Relaxed structures from a DFT study of one Na atom on free-standing graphene with a six-atom hole (one ring) whose 6 rim atoms each carry one F

They can include metastable forms and reference structures, such as a clean host or a free molecule. Learned potentials proposed many of the starting structures, and made any amorphous part.

A slab (C66F6Na), relaxed in r2SCAN+rVV10:
73
Lattice="14.7285 0 0 -7.3642 12.7552 0 0 0 14" pbc="T T F"
C 0 7.089 6.085
C -1.23 7.794 6.072
C 1.228 7.794 6.084
C -1.225 9.211 6.082
C 1.225 9.21 6.092
C -0.001 9.923 6.083
C 0 5.677 6.206
C -2.46 7.082 6.15
C 2.46 7.083 6.172
C -3.686 7.787 6.247
C -2.45 9.918 6.199
C 2.447 9.917 6.216
C 0 11.344 6.172
F 1.377 0.799 6.304
F 13.348 0.796 6.298
C -1.229 4.977 6.293
C 1.23 4.977 6.308
C -2.464 5.671 6.251
C 2.462 5.672 6.274
C 3.683 7.786 6.271
C -3.67 9.202 6.285
C 3.668 9.201 6.308
F 7.36 11.164 6.291
C -2.44 11.332 6.3
C 2.439 11.331 6.309
C -1.223 12.053 6.272
C 1.22 12.053 6.274
C 6.142 0.708 6.441
C 8.585 0.709 6.437
C 3.684 4.966 6.443
C 11.042 4.965 6.415
C 9.816 5.669 6.434
C 4.905 7.081 6.436
C 9.821 7.081 6.411
C 7.362 1.419 6.46
C 7.363 2.837 6.507
C 9.812 2.838 6.544
C 6.14 3.546 6.517
C 8.585 3.546 6.505
C 11.034 3.555 6.549
C 6.138 4.959 6.506
C 8.588 4.96 6.491
C 4.909 5.669 6.46
C 7.362 5.664 6.503
C 7.363 7.08 6.539
C 8.593 7.78 6.544
C 3.699 0.707 6.644
C 11.027 0.707 6.632
C 4.922 1.422 6.573
C 9.803 1.422 6.561
C 2.531 1.464 6.591
C 12.194 1.463 6.573
C 4.914 2.838 6.562
C 2.462 2.854 6.646
C 12.265 2.852 6.623
C -1.233 3.593 6.614
C 1.231 3.596 6.631
C 3.691 3.555 6.575
C 6.131 7.78 6.558
C 6.125 9.195 6.63
C 8.6 9.197 6.619
C 7.362 9.831 6.571
C -4.871 9.891 6.606
C 4.866 9.89 6.626
C -3.638 12.026 6.621
C 3.636 12.026 6.624
C -0.003 3.07 6.977
C -4.709 11.218 6.965
C 4.707 11.221 6.978
Na 0.001 0.001 7.928
F -0.007 2.066 7.909
F -5.582 11.716 7.895
F 5.579 11.723 7.907

A slab (C66F6), relaxed in r2SCAN+rVV10:
72
Lattice="14.7285 0 0 -7.3642 12.7552 0 0 0 14" pbc="T T F"
F 1.504 0.877 6.178
F 13.218 0.872 6.201
F 7.357 11.013 6.172
C 2.544 1.472 6.763
C 12.182 1.47 6.79
C -1.227 7.796 6.85
C -1.224 9.21 6.849
C 7.361 9.815 6.756
C -1.227 4.968 6.927
C 1.224 4.969 6.922
C -0.001 5.674 6.894
C -2.459 7.085 6.902
C -0.001 7.092 6.857
C 2.456 7.085 6.908
C -3.684 7.789 6.944
C 1.224 7.796 6.856
C -3.676 9.21 6.902
C 1.221 9.21 6.859
C 3.672 9.209 6.922
C -2.452 9.919 6.876
C -0.001 9.919 6.853
C 2.449 9.918 6.897
C -2.45 11.333 6.906
C -0.001 11.341 6.909
C 2.448 11.332 6.932
C 3.693 0.718 6.995
C 11.034 0.717 7.027
C 2.468 2.842 7.004
C 12.259 2.841 7.024
C -1.227 3.557 7.039
C 1.225 3.558 7.029
C -2.461 5.671 6.96
C 2.459 5.672 6.958
C 3.681 7.789 6.957
C 6.137 9.197 6.999
C 8.588 9.197 6.987
C -4.899 9.915 7.005
C 4.895 9.914 7.027
C -3.673 12.039 7.01
C 1.221 12.05 6.967
C 3.67 12.038 7.042
C -1.224 12.05 6.952
C 6.14 0.705 7.098
C 8.586 0.705 7.113
C 4.914 1.423 7.123
C 9.812 1.423 7.148
C 3.689 3.546 7.127
C 11.037 3.546 7.144
C 3.681 4.966 7.098
C 11.046 4.966 7.106
C 4.903 7.084 7.096
C 9.823 7.084 7.089
C 6.138 7.786 7.122
C 8.588 7.787 7.114
C 7.363 1.414 7.161
C 4.913 2.837 7.161
C 7.363 2.836 7.216
C 9.814 2.837 7.18
C 6.14 3.546 7.208
C 8.586 3.546 7.216
C 6.137 4.96 7.208
C 8.589 4.96 7.211
C 4.905 5.671 7.151
C 7.363 5.664 7.204
C 9.821 5.671 7.153
C 7.363 7.081 7.154
C -4.825 11.287 7.231
C 0.001 2.936 7.259
C 4.822 11.285 7.259
F 0.003 1.73 7.828
F -5.87 11.888 7.802
F 5.871 11.884 7.826
